Relaxed structures from a DFT study of the fcc Ir(111) / 15 atomic planes of N-terminated rock-salt TiN(111) / fcc Ir(111) junction

They can include metastable forms and reference structures, such as a clean host or a free molecule. Learned potentials proposed many of the starting structures, and made any amorphous part.

The stack (Ir155N104Ti91), relaxed in r2SCAN under constraints:
350
Lattice="10.8468 0 0 -5.4234 9.3936 0 0 0 52" pbc="T T F"
Ir 0 1.566 6.5
Ir 2.712 1.566 6.5
Ir 5.423 1.566 6.5
Ir 8.135 1.566 6.5
Ir -1.356 3.914 6.5
Ir 1.356 3.914 6.5
Ir 4.068 3.914 6.5
Ir 6.779 3.914 6.5
Ir -2.712 6.262 6.5
Ir 0 6.262 6.5
Ir 2.712 6.262 6.5
Ir 5.423 6.262 6.5
Ir -4.068 8.611 6.5
Ir -1.356 8.611 6.5
Ir 1.356 8.611 6.5
Ir 4.068 8.611 6.5
Ir 1.356 0.783 8.723
Ir 4.068 0.783 8.723
Ir 6.779 0.783 8.723
Ir 9.491 0.783 8.723
Ir 0 3.131 8.723
Ir 2.712 3.131 8.723
Ir 5.423 3.131 8.723
Ir 8.135 3.131 8.723
Ir -1.356 5.48 8.723
Ir 1.356 5.48 8.723
Ir 4.068 5.48 8.723
Ir 6.779 5.48 8.723
Ir -2.712 7.828 8.723
Ir 0 7.828 8.723
Ir 2.712 7.828 8.723
Ir 5.423 7.828 8.723
Ir 2.71 0.009 10.922
Ir 5.422 0.003 10.918
Ir -1.35 2.346 10.93
Ir 1.352 2.348 10.929
Ir 4.075 2.353 10.928
Ir 6.788 2.354 10.932
Ir -2.711 4.7 10.933
Ir -0.002 4.688 10.929
Ir 2.715 4.694 10.928
Ir 5.428 4.699 10.924
Ir 1.347 7.039 10.924
Ir 4.062 7.045 10.915
Ir -1.363 7.051 10.926
Ir 6.775 7.051 10.92
Ir 2.708 9.386 10.925
Ir 5.418 9.387 10.928
Ir 4.115 3.925 13.147
Ir 2.683 6.222 13.148
Ir 5.416 6.304 13.134
Ir 4.066 8.561 13.143
Ir 8.171 1.523 13.157
Ir -0.01 1.561 13.171
Ir 2.722 1.605 13.158
Ir 5.462 1.571 13.162
Ir -1.342 3.898 13.167
Ir 1.342 3.892 13.156
Ir 6.83 3.929 13.175
Ir -0.054 6.238 13.157
Ir -2.767 6.303 13.16
Ir -1.372 8.64 13.155
Ir 1.339 8.577 13.152
Ir -4.098 8.654 13.153
Ir 9.59 0.52 15.347
Ir 6.85 0.695 15.326
Ir 4.103 0.866 15.328
Ir 1.381 0.999 15.313
Ir 8.386 2.942 15.323
Ir 5.62 3.149 15.344
Ir 1.147 5.346 15.317
Ir -1.553 5.488 15.344
Ir 4.097 5.544 15.286
Ir 2.595 7.661 15.336
Ir -0.101 7.795 15.331
Ir -2.814 7.953 15.317
Ir 2.84 3.249 15.351
Ir 6.647 5.703 15.357
N 5.407 6.159 17.026
N 1.236 1.803 17.169
N 9.131 2.625 17.169
N 3.308 4.003 17.208
N 0.482 4.794 17.161
N -2.494 5.481 17.179
N 2.549 6.985 17.247
N -3.347 8.283 17.228
N 4.602 9.104 17.153
N 7.042 0.478 17.299
N 4.143 1.092 17.306
N 6.169 3.326 17.26
N -0.364 7.659 17.305
Ti -0.458 1.413 18.105
Ti 1.65 3.503 18.103
Ti -1.2 4.299 18.082
Ti 5.801 7.887 18.137
Ti 2.922 8.664 18.132
Ti 2.456 0.592 18.155
Ti 7.475 2.173 18.169
Ti 4.541 2.8 18.191
Ti 6.675 5.005 18.169
Ti 3.778 5.703 18.167
Ti 0.904 6.45 18.179
Ti -2.046 7.153 18.178
Ti -0.004 9.335 18.229
N 0.82 0.164 19.478
N 8.758 0.915 19.497
N 5.821 1.63 19.541
N 2.893 2.338 19.511
N -0.01 3.07 19.461
N 7.911 3.799 19.491
N 4.99 4.519 19.499
N 2.093 5.24 19.489
N -0.833 5.948 19.498
N -3.773 6.665 19.484
N 4.18 7.406 19.476
N 1.262 8.134 19.533
N -1.686 8.835 19.53
Ti 7.092 0.427 20.716
Ti 4.145 1.137 20.722
Ti 1.236 1.855 20.682
Ti 9.165 2.597 20.686
Ti 6.223 3.313 20.711
Ti 3.312 4.043 20.702
Ti 0.411 4.752 20.681
Ti -2.517 5.462 20.689
Ti 5.419 6.195 20.702
Ti 2.514 6.939 20.701
Ti -0.424 7.632 20.721
Ti -3.349 8.338 20.697
Ti 4.591 9.087 20.683
N 2.485 0.654 21.91
N -0.429 1.384 21.9
N 7.502 2.11 21.911
N 4.574 2.826 21.917
N 1.656 3.544 21.904
N -1.256 4.272 21.904
N 6.667 4.996 21.912
N 3.746 5.718 21.911
N 0.831 6.436 21.91
N -2.095 7.156 21.912
N 5.829 7.885 21.909
N 2.917 8.612 21.913
N -0.008 9.329 21.918
Ti 0.829 0.18 23.122
Ti 8.761 0.897 23.118
Ti 5.835 1.62 23.132
Ti 2.911 2.35 23.125
Ti -0.007 3.067 23.117
Ti 7.918 3.786 23.121
Ti 4.994 4.512 23.125
Ti 2.073 5.236 23.123
Ti -0.849 5.95 23.121
Ti -3.763 6.68 23.125
Ti 4.162 7.403 23.123
Ti 1.243 8.126 23.13
Ti -1.679 8.847 23.13
N 7.085 0.419 24.35
N 4.161 1.141 24.35
N 1.24 1.863 24.346
N 9.169 2.586 24.345
N 3.327 4.032 24.35
N 0.407 4.753 24.345
N -2.513 5.475 24.348
N 2.495 6.92 24.349
N -0.427 7.642 24.348
N -3.348 8.366 24.349
N 4.581 9.089 24.348
N 6.249 3.309 24.35
N 5.415 6.198 24.35
Ti 2.492 0.66 25.561
Ti -0.429 1.383 25.561
Ti 7.5 2.102 25.564
Ti 4.58 2.826 25.565
Ti 1.658 3.548 25.557
Ti -1.258 4.273 25.559
Ti 6.67 4.992 25.563
Ti 3.745 5.716 25.562
Ti 0.825 6.44 25.56
Ti -2.095 7.163 25.563
Ti 5.831 7.887 25.562
Ti 2.907 8.609 25.561
Ti -0.013 9.331 25.567
N 0.826 0.177 26.775
N 8.751 0.901 26.777
N 5.831 1.624 26.781
N 2.914 2.343 26.778
N -0.009 3.066 26.774
N 7.914 3.789 26.776
N 4.997 4.512 26.777
N 2.078 5.235 26.775
N -0.845 5.96 26.775
N -3.765 6.682 26.775
N 4.162 7.404 26.774
N 1.242 8.129 26.776
N -1.678 8.85 26.778
Ti 7.085 0.425 28.008
Ti 4.168 1.137 28.015
Ti 1.246 1.861 28
Ti 9.165 2.594 27.998
Ti 6.241 3.31 28.012
Ti 3.325 4.027 28.003
Ti 0.407 4.752 27.992
Ti -2.516 5.476 27.997
Ti 5.412 6.195 27.999
Ti 2.493 6.927 27.999
Ti -0.422 7.646 28.001
Ti -3.342 8.366 28.002
Ti 4.581 9.093 27.997
N 2.5 0.662 29.219
N -0.424 1.378 29.208
N 7.496 2.1 29.223
N 4.586 2.825 29.226
N 1.667 3.55 29.21
N -1.266 4.269 29.208
N 6.661 4.99 29.216
N 3.749 5.718 29.211
N 0.82 6.446 29.208
N -2.101 7.167 29.213
N 5.832 7.886 29.208
N 2.907 8.611 29.213
N -0.013 9.336 29.224
Ti 0.846 0.172 30.424
Ti 8.768 0.9 30.426
Ti 2.93 2.347 30.429
Ti 0.003 3.065 30.398
Ti 7.906 3.781 30.422
Ti 4.986 4.513 30.444
Ti 2.077 5.256 30.4
Ti -0.86 5.954 30.397
Ti -3.781 6.666 30.418
Ti 4.162 7.415 30.413
Ti 1.231 8.148 30.424
Ti -1.681 8.845 30.448
Ti 5.829 1.619 30.464
N 7.086 0.425 31.648
N 1.262 1.857 31.616
N 9.175 2.577 31.606
N 3.338 4.044 31.621
N 0.406 4.754 31.576
N -2.53 5.471 31.609
N 5.404 6.201 31.639
N 2.492 6.932 31.604
N -0.445 7.65 31.613
N -3.348 8.359 31.636
N 4.589 9.093 31.626
N 4.177 1.135 31.674
N 6.238 3.304 31.66
Ti 1.703 3.58 32.913
Ti -1.262 4.236 32.922
Ti 0.769 6.432 32.913
Ti 5.816 7.898 32.931
Ti 2.502 0.698 33.01
Ti -0.394 1.369 32.952
Ti 7.521 2.052 33.016
Ti 6.671 4.983 32.994
Ti 3.755 5.747 32.96
Ti -2.159 7.154 32.952
Ti 2.891 8.575 32.951
Ti 4.657 2.84 33.088
Ti -0.068 9.328 33.091
N 0.033 3.084 33.81
N 2.046 5.271 33.823
N -0.883 5.925 33.814
N 0.856 0.163 33.938
N 8.812 0.872 33.906
N 2.944 2.403 33.921
N 7.941 3.753 33.875
N -3.813 6.665 33.95
N 4.163 7.452 33.949
N 1.193 8.085 33.856
N 4.978 4.559 33.974
N -1.734 8.812 33.958
N 5.873 1.614 34.057
Ir 1.439 0.723 35.775
Ir 9.571 0.937 35.773
Ir 6.837 1.144 35.792
Ir 2.905 3.068 35.792
Ir 0.231 3.224 35.789
Ir 8.366 3.414 35.79
Ir 4.502 5.336 35.776
Ir 1.775 5.524 35.785
Ir -0.977 5.71 35.788
Ir 7.091 5.871 35.788
Ir 3.369 7.788 35.763
Ir 0.567 7.977 35.756
Ir -2.207 8.128 35.791
Ir 3.022 1.661 37.94
Ir 8.393 1.758 37.943
Ir 4.375 3.973 37.95
Ir 7.061 4.093 37.942
Ir -2.377 6.435 37.945
Ir 0.367 6.413 37.946
Ir 5.73 6.4 37.948
Ir -3.734 8.722 37.945
Ir 4.409 8.744 37.947
Ir 1.717 8.784 37.924
Ir 0.283 1.675 37.955
Ir 5.712 1.714 37.972
Ir 1.655 4.022 37.96
Ir -1.054 4.08 37.953
Ir 3.069 6.373 37.951
Ir -0.989 8.768 37.95
Ir 0.315 0.133 40.177
Ir 3.034 0.136 40.173
Ir 5.745 0.144 40.178
Ir 8.452 0.14 40.168
Ir -1.05 2.493 40.183
Ir 1.661 2.48 40.178
Ir 4.382 2.476 40.183
Ir 7.091 2.493 40.188
Ir -2.398 4.842 40.179
Ir 0.313 4.839 40.192
Ir 3.025 4.818 40.183
Ir 5.736 4.827 40.171
Ir -3.747 7.184 40.175
Ir -1.026 7.189 40.176
Ir 1.682 7.18 40.178
Ir 4.388 7.179 40.176
Ir 1.673 0.919 42.381
Ir 4.385 0.919 42.381
Ir 7.097 0.919 42.381
Ir 9.808 0.919 42.381
Ir 0.317 3.268 42.381
Ir 3.029 3.268 42.381
Ir 5.741 3.268 42.381
Ir 8.452 3.268 42.381
Ir -1.039 5.616 42.381
Ir 1.673 5.616 42.381
Ir 4.385 5.616 42.381
Ir 7.097 5.616 42.381
Ir -2.394 7.965 42.381
Ir 0.317 7.965 42.381
Ir 3.029 7.965 42.381
Ir 5.741 7.965 42.381
Ir 0.317 1.702 44.604
Ir 3.029 1.702 44.604
Ir 5.741 1.702 44.604
Ir 8.452 1.702 44.604
Ir -1.039 4.051 44.604
Ir 1.673 4.051 44.604
Ir 4.385 4.051 44.604
Ir 7.097 4.051 44.604
Ir -2.394 6.399 44.604
Ir 0.317 6.399 44.604
Ir 3.029 6.399 44.604
Ir 5.741 6.399 44.604
Ir -3.75 8.747 44.604
Ir -1.039 8.747 44.604
Ir 1.673 8.747 44.604
Ir 4.385 8.747 44.604

The stack (Ir156N104Ti91), relaxed in r2SCAN under constraints:
351
Lattice="10.8468 0 0 -5.4234 9.3936 0 0 0 52" pbc="T T F"
Ir 0 1.566 6.5
Ir 2.712 1.566 6.5
Ir 5.423 1.566 6.5
Ir 8.135 1.566 6.5
Ir -1.356 3.914 6.5
Ir 1.356 3.914 6.5
Ir 4.068 3.914 6.5
Ir 6.779 3.914 6.5
Ir -2.712 6.262 6.5
Ir 0 6.262 6.5
Ir 2.712 6.262 6.5
Ir 5.423 6.262 6.5
Ir -4.068 8.611 6.5
Ir -1.356 8.611 6.5
Ir 1.356 8.611 6.5
Ir 4.068 8.611 6.5
Ir 1.356 0.783 8.723
Ir 4.068 0.783 8.723
Ir 6.779 0.783 8.723
Ir 9.491 0.783 8.723
Ir 0 3.131 8.723
Ir 2.712 3.131 8.723
Ir 5.423 3.131 8.723
Ir 8.135 3.131 8.723
Ir -1.356 5.48 8.723
Ir 1.356 5.48 8.723
Ir 4.068 5.48 8.723
Ir 6.779 5.48 8.723
Ir -2.712 7.828 8.723
Ir 0 7.828 8.723
Ir 2.712 7.828 8.723
Ir 5.423 7.828 8.723
Ir 2.711 0.009 10.923
Ir 5.423 0.003 10.918
Ir -1.349 2.346 10.931
Ir 1.353 2.348 10.93
Ir 4.076 2.353 10.928
Ir 6.789 2.354 10.933
Ir -2.711 4.699 10.934
Ir -0.002 4.688 10.93
Ir 2.715 4.694 10.929
Ir 5.428 4.698 10.924
Ir 1.347 7.039 10.925
Ir 4.063 7.045 10.915
Ir -4.072 7.051 10.92
Ir -1.362 7.05 10.926
Ir 2.709 9.386 10.926
Ir 5.419 9.386 10.928
Ir 4.116 3.924 13.147
Ir 2.684 6.221 13.148
Ir 5.415 6.304 13.133
Ir 4.067 8.561 13.143
Ir 8.173 1.524 13.158
Ir -0.008 1.561 13.172
Ir 2.723 1.604 13.159
Ir 5.464 1.571 13.163
Ir -1.341 3.898 13.168
Ir 1.343 3.891 13.157
Ir 6.83 3.929 13.175
Ir -0.053 6.238 13.158
Ir -2.766 6.303 13.161
Ir -1.371 8.639 13.156
Ir 1.341 8.577 13.153
Ir -4.097 8.653 13.154
Ir 9.594 0.518 15.349
Ir 6.854 0.694 15.328
Ir 4.107 0.866 15.33
Ir 1.385 0.998 15.314
Ir 8.392 2.94 15.325
Ir 5.624 3.148 15.346
Ir 1.15 5.345 15.319
Ir -1.554 5.487 15.347
Ir 4.096 5.541 15.285
Ir 2.598 7.66 15.337
Ir -0.099 7.793 15.333
Ir -2.811 7.951 15.318
Ir 2.843 3.247 15.353
Ir 6.644 5.705 15.354
N 5.418 6.159 17.031
N 1.245 1.803 17.172
N 9.14 2.624 17.171
N 3.317 4.005 17.208
N 0.492 4.793 17.164
N -2.48 5.481 17.187
N 2.559 6.984 17.248
N -3.336 8.283 17.232
N 4.611 9.103 17.154
N 7.051 0.478 17.301
N 4.152 1.092 17.308
N 6.179 3.326 17.262
N -0.355 7.659 17.308
Ti -0.449 1.413 18.107
Ti 1.66 3.503 18.108
Ti -1.189 4.297 18.085
Ti 5.81 7.886 18.138
Ti 2.93 8.663 18.134
Ti 2.465 0.592 18.157
Ti 7.484 2.172 18.173
Ti 4.551 2.801 18.194
Ti 6.684 5.006 18.171
Ti 3.788 5.704 18.171
Ti 0.913 6.449 18.181
Ti -2.037 7.152 18.182
Ti 0.004 9.336 18.231
N 0.83 0.163 19.482
N 8.768 0.914 19.5
N 5.831 1.63 19.544
N 2.903 2.337 19.514
N 0 3.069 19.465
N 7.921 3.798 19.495
N 5 4.518 19.502
N 2.102 5.239 19.493
N -0.822 5.948 19.503
N -3.762 6.664 19.489
N 4.19 7.405 19.479
N 1.272 8.133 19.536
N -1.676 8.835 19.534
Ti 7.101 0.427 20.72
Ti 4.156 1.137 20.725
Ti 1.246 1.855 20.686
Ti 9.176 2.596 20.691
Ti 6.233 3.313 20.715
Ti 3.322 4.043 20.707
Ti 0.422 4.752 20.686
Ti -2.506 5.46 20.694
Ti 5.429 6.193 20.705
Ti 2.524 6.938 20.705
Ti -0.413 7.632 20.725
Ti -3.338 8.338 20.701
Ti 4.601 9.086 20.687
N 2.494 0.654 21.915
N -0.419 1.383 21.904
N 7.512 2.109 21.915
N 4.583 2.825 21.922
N 1.666 3.543 21.909
N -1.245 4.271 21.908
N 6.677 4.995 21.917
N 3.756 5.717 21.916
N 0.841 6.435 21.915
N -2.085 7.156 21.917
N 5.839 7.884 21.914
N 2.927 8.611 21.917
N 0.001 9.328 21.923
Ti 0.839 0.18 23.127
Ti 8.771 0.897 23.124
Ti 5.845 1.619 23.137
Ti 2.921 2.35 23.129
Ti 0.002 3.067 23.121
Ti 7.927 3.784 23.125
Ti 5.004 4.511 23.13
Ti 2.081 5.236 23.128
Ti -0.84 5.951 23.125
Ti -3.753 6.68 23.13
Ti 4.172 7.402 23.128
Ti 1.253 8.125 23.134
Ti -1.669 8.847 23.134
N 7.094 0.418 24.355
N 4.171 1.141 24.355
N 1.25 1.864 24.351
N 9.178 2.586 24.351
N 6.258 3.309 24.355
N 3.337 4.031 24.355
N 0.418 4.752 24.351
N -2.503 5.474 24.353
N 5.425 6.197 24.355
N 2.505 6.919 24.354
N -0.416 7.641 24.353
N -3.338 8.365 24.354
N 4.59 9.088 24.354
Ti 2.502 0.658 25.566
Ti -0.419 1.383 25.567
Ti 7.509 2.102 25.57
Ti 4.589 2.826 25.572
Ti 1.668 3.547 25.566
Ti -1.246 4.273 25.565
Ti 6.68 4.992 25.569
Ti 3.756 5.716 25.568
Ti 0.838 6.439 25.566
Ti -2.084 7.162 25.569
Ti 5.841 7.886 25.567
Ti 2.917 8.608 25.567
Ti -0.004 9.33 25.572
N 0.835 0.178 26.782
N 8.761 0.9 26.784
N 5.842 1.624 26.787
N 2.923 2.343 26.784
N 0 3.065 26.781
N 7.924 3.788 26.784
N 5.008 4.511 26.784
N 2.088 5.234 26.782
N -0.836 5.958 26.781
N -3.756 6.681 26.781
N 4.173 7.404 26.781
N 1.253 8.129 26.782
N -1.668 8.85 26.784
Ti 7.096 0.424 28.013
Ti 4.178 1.14 28.017
Ti 1.257 1.864 28.006
Ti 9.175 2.593 28.007
Ti 6.251 3.308 28.022
Ti 3.335 4.028 28.009
Ti 0.413 4.752 27.997
Ti -2.509 5.475 28.007
Ti 5.42 6.194 28.009
Ti 2.502 6.925 28.003
Ti -0.411 7.644 28.004
Ti -3.333 8.366 28.006
Ti 4.589 9.092 28.008
N 2.506 0.662 29.222
N -0.417 1.379 29.217
N 7.505 2.1 29.231
N 4.595 2.827 29.233
N 1.676 3.55 29.218
N -1.255 4.267 29.217
N 6.674 4.989 29.227
N 3.764 5.719 29.221
N 0.833 6.444 29.214
N -2.092 7.163 29.217
N 5.842 7.885 29.215
N 2.92 8.611 29.219
N -0.004 9.335 29.227
Ti 0.844 0.173 30.428
Ti 8.771 0.903 30.441
Ti 2.948 2.341 30.437
Ti 0.015 3.059 30.41
Ti 7.923 3.78 30.434
Ti 2.096 5.253 30.404
Ti -0.843 5.952 30.404
Ti -3.775 6.671 30.43
Ti 4.175 7.423 30.428
Ti 1.252 8.149 30.423
Ti -1.676 8.839 30.439
Ti 5.838 1.621 30.469
Ti 5.009 4.51 30.457
N 1.26 1.859 31.621
N 9.177 2.573 31.636
N 3.357 4.047 31.628
N 0.417 4.756 31.581
N -2.517 5.464 31.622
N 2.508 6.935 31.612
N -0.43 7.644 31.609
N -3.342 8.361 31.64
N 4.6 9.096 31.65
N 7.094 0.424 31.659
N 4.182 1.136 31.673
N 6.246 3.3 31.684
N 5.419 6.205 31.651
Ti 1.691 3.606 32.916
Ti -1.248 4.221 32.948
Ti 0.795 6.445 32.914
Ti 2.482 0.698 32.968
Ti -0.403 1.364 32.961
Ti 7.502 2.049 33.023
Ti 6.701 4.972 33.017
Ti 3.781 5.769 32.966
Ti -2.133 7.129 32.951
Ti 5.852 7.905 32.96
Ti 2.903 8.583 32.964
Ti -0.072 9.312 33.016
Ti 4.628 2.879 33.11
N 0.056 3.076 33.835
N 2.073 5.292 33.825
N -0.846 5.919 33.823
N 2.913 2.431 33.873
N 7.96 3.735 33.915
N 1.2 8.103 33.858
N -1.737 8.789 33.913
N 0.874 0.176 33.988
N 8.795 0.878 33.985
N 5.006 4.576 33.99
N -3.785 6.656 33.955
N 4.184 7.46 33.96
N 5.847 1.569 34.1
Ir 1.674 0.747 35.78
Ir 4.641 0.983 35.836
Ir 9.828 0.951 35.782
Ir 7.193 1.141 35.797
Ir 3.098 3.085 35.785
Ir 0.402 3.242 35.799
Ir 8.536 3.417 35.816
Ir 4.609 5.387 35.799
Ir 1.9 5.527 35.8
Ir -0.84 5.696 35.801
Ir 7.239 5.85 35.798
Ir 3.445 7.824 35.795
Ir 0.682 7.985 35.784
Ir -2.083 8.067 35.789
Ir 0.466 1.676 37.967
Ir 3.191 1.659 37.974
Ir 5.922 1.74 37.983
Ir 8.6 1.751 37.967
Ir 1.837 4.018 37.974
Ir 4.557 4.003 37.977
Ir -0.876 4.083 37.976
Ir 7.239 4.095 37.969
Ir -2.217 6.426 37.97
Ir 0.531 6.408 37.966
Ir 3.232 6.369 37.965
Ir 5.898 6.399 37.961
Ir -3.582 8.719 37.969
Ir 4.587 8.738 37.964
Ir -0.812 8.751 37.98
Ir 1.909 8.766 37.956
Ir 0.495 0.133 40.194
Ir 3.212 0.138 40.197
Ir 5.923 0.142 40.203
Ir 8.633 0.141 40.194
Ir -0.866 2.492 40.199
Ir 1.847 2.482 40.201
Ir 4.565 2.487 40.209
Ir 7.27 2.492 40.2
Ir -2.217 4.844 40.204
Ir 0.499 4.839 40.208
Ir 3.206 4.827 40.203
Ir 5.917 4.831 40.197
Ir -3.574 7.184 40.196
Ir -0.852 7.19 40.199
Ir 1.858 7.19 40.196
Ir 4.566 7.18 40.192
Ir 1.851 0.922 42.402
Ir 4.563 0.922 42.402
Ir 7.275 0.922 42.402
Ir 9.986 0.922 42.402
Ir 0.495 3.271 42.402
Ir 3.207 3.271 42.402
Ir 5.919 3.271 42.402
Ir 8.631 3.271 42.402
Ir -0.86 5.619 42.402
Ir 1.851 5.619 42.402
Ir 4.563 5.619 42.402
Ir 7.275 5.619 42.402
Ir -2.216 7.968 42.402
Ir 0.495 7.968 42.402
Ir 3.207 7.968 42.402
Ir 5.919 7.968 42.402
Ir 0.495 1.705 44.625
Ir 3.207 1.705 44.625
Ir 5.919 1.705 44.625
Ir 8.631 1.705 44.625
Ir -0.86 4.054 44.625
Ir 1.851 4.054 44.625
Ir 4.563 4.054 44.625
Ir 7.275 4.054 44.625
Ir -2.216 6.402 44.625
Ir 0.495 6.402 44.625
Ir 3.207 6.402 44.625
Ir 5.919 6.402 44.625
Ir -3.572 8.75 44.625
Ir -0.86 8.75 44.625
Ir 1.851 8.75 44.625
Ir 4.563 8.75 44.625
